Relaxed structures from a DFT study of the aqueous cleavage of the Ga-As bond of Ga(OH)2(H2O)-AsH2 (a cluster model of GaAs) by acetic acid; 3 further explicit waters

They can include metastable forms and fragments. Learned potentials proposed many of the starting structures.

The reactants' complex (1 As, 2 C, 1 Ga, 16 H and 8 O atoms, singlet), relaxed in B3LYP-D4 in a continuum of water:
28
pbc="F F F"
O -0.182 -0.941 -1.103
Ga -0.026 -1.53 0.759
O 0.434 0.205 1.523
O -1.77 -1.74 1.359
As 1.801 -3.101 0.952
O 1.856 0.426 -1.782
C 2.58 1.111 -0.999
C 3.825 1.761 -1.569
O 2.349 1.268 0.237
O -1.564 1.934 1.68
O -3.434 0.198 0.733
O -2.35 0.444 -1.735
H -1.01 -0.425 -1.342
H -0.32 0.869 1.575
H 1.193 0.644 0.975
H -2.045 -2.668 1.383
H 1.419 -3.484 2.38
H 0.974 -4.232 0.346
H -2.913 -0.614 1.006
H 4.041 2.71 -1.059
H 4.677 1.083 -1.39
H 3.735 1.92 -2.651
H -1.447 2.648 1.034
H -2.341 1.414 1.355
H -4.346 0.07 1.034
H 0.633 -0.36 -1.36
H -2.87 0.009 -2.428
H -2.899 0.38 -0.914

The products' complex (1 As, 2 C, 1 Ga, 16 H and 8 O atoms, singlet), relaxed in B3LYP-D4 in a continuum of water:
28
pbc="F F F"
O 0.76 0.147 0.842
Ga -0.253 0.333 -0.806
O 0.664 -0.444 -2.194
O 3.11 0.812 -2.122
As -0.501 -2.491 2.492
O -1.824 -0.66 -0.469
C -2.612 -0.258 0.502
C -3.816 -1.13 0.731
O -2.369 0.75 1.169
O 1.944 3.304 -1.771
O -0.421 2.118 -1.183
O 3.294 0.153 0.473
H 0.494 -0.636 1.384
H 0.721 -1.407 -2.099
H 2.793 1.745 -2.068
H 1.784 0.137 0.738
H -1.732 -2.272 3.357
H -1.146 -3.578 1.646
H 0.153 -3.465 3.46
H -4.453 -0.72 1.523
H -4.388 -1.222 -0.205
H -3.478 -2.141 1.009
H 1.049 2.928 -1.561
H 1.817 3.827 -2.576
H 3.338 0.427 -0.488
H -0.937 2.583 -0.508
H 3.734 0.862 0.968
H 2.274 0.297 -2.242

An intermediate (1 As, 2 C, 1 Ga, 16 H and 8 O atoms, singlet), relaxed in B3LYP-D4 in a continuum of water:
28
pbc="F F F"
O 1.274 -0.725 -0.55
Ga 1.364 0.108 1.103
O 2.959 -0.36 1.905
O 1.18 1.207 -2.576
As -0.534 -0.695 2.512
O -2.11 -0.615 -0.577
C -1.876 -1.813 -0.753
C -2.961 -2.851 -0.826
O -0.663 -2.301 -0.874
O 2.89 2.803 -1.025
O 1.118 1.943 0.842
O -0.989 1.923 -0.949
H 0.096 -1.589 -0.748
H 3 -0.055 2.824
H 1.853 1.808 -2.183
H 1.292 -0.077 -1.294
H -0.233 -0.79 3.977
H -1.761 0.162 2.481
H -1.066 -2.058 2.195
H -2.809 -3.496 -1.704
H -2.896 -3.491 0.068
H -3.95 -2.378 -0.866
H 2.275 2.581 -0.279
H 2.784 3.755 -1.169
H -0.308 2.035 -0.244
H 1.069 2.433 1.677
H -1.34 1.019 -0.8
H 0.339 1.514 -2.166

An intermediate (1 As, 2 C, 1 Ga, 16 H and 8 O atoms, singlet), relaxed in B3LYP-D4 in a continuum of water:
28
pbc="F F F"
O -0.25 -0.944 1.373
Ga 0.049 -0.285 -0.335
O 1.707 -0.222 -1.158
O 0.213 1.634 0.244
As -0.416 -2.842 -1.438
O -1.51 0.131 -1.386
C -2.477 0.94 -1.055
C -3.654 0.922 -1.995
O -2.447 1.673 -0.053
O 1.98 1.984 2.126
O 3.709 0.792 0.347
O 1.05 -0.147 3.578
H -0.446 -1.893 1.374
H 1.963 -1.076 -1.537
H -0.706 1.931 0.436
H 0.826 1.828 1.027
H 0.497 -4.024 -1.194
H -0.501 -2.967 -2.942
H 2.999 0.417 -0.242
H -4.423 1.637 -1.68
H -4.077 -0.094 -2.027
H -3.31 1.164 -3.013
H 2.702 1.607 1.565
H 1.737 1.252 2.745
H 4.198 1.416 -0.21
H -1.723 -3.528 -1.109
H 1.731 -0.804 3.786
H 0.581 -0.503 2.773

A reactant or product on its own (1 As, 1 Ga, 6 H and 3 O atoms, singlet), relaxed in B3LYP-D4 in a continuum of water:
11
pbc="F F F"
O 1.204 1.83 0.206
Ga 0.105 0.478 -0.433
O -0.895 -0.061 1.33
O -1.271 1.436 -1.225
As 0.986 -1.588 -1.354
H 2.05 1.479 0.519
H -0.441 -0.756 1.84
H -1.039 0.674 1.952
H -1.886 0.853 -1.692
H 1.527 -2.03 0.004
H -0.34 -2.316 -1.146

A reactant or product on its own (2 C, 1 Ga, 7 H and 5 O atoms, singlet), relaxed in B3LYP-D4 in a continuum of water:
15
pbc="F F F"
C -0.542 -2.462 -1.072
C -0.546 -1.189 -0.274
O -1.399 -0.974 0.607
O 0.398 -0.345 -0.576
Ga 0.744 1.358 0.206
O 0.549 2.727 -0.976
O 2.293 1.279 1.154
O -0.77 1.344 1.477
H -1.357 -3.125 -0.759
H -0.645 -2.218 -2.141
H 0.428 -2.967 -0.944
H -0.282 2.664 -1.47
H 2.83 2.078 1.039
H -1.18 0.424 1.315
H -0.521 1.406 2.416
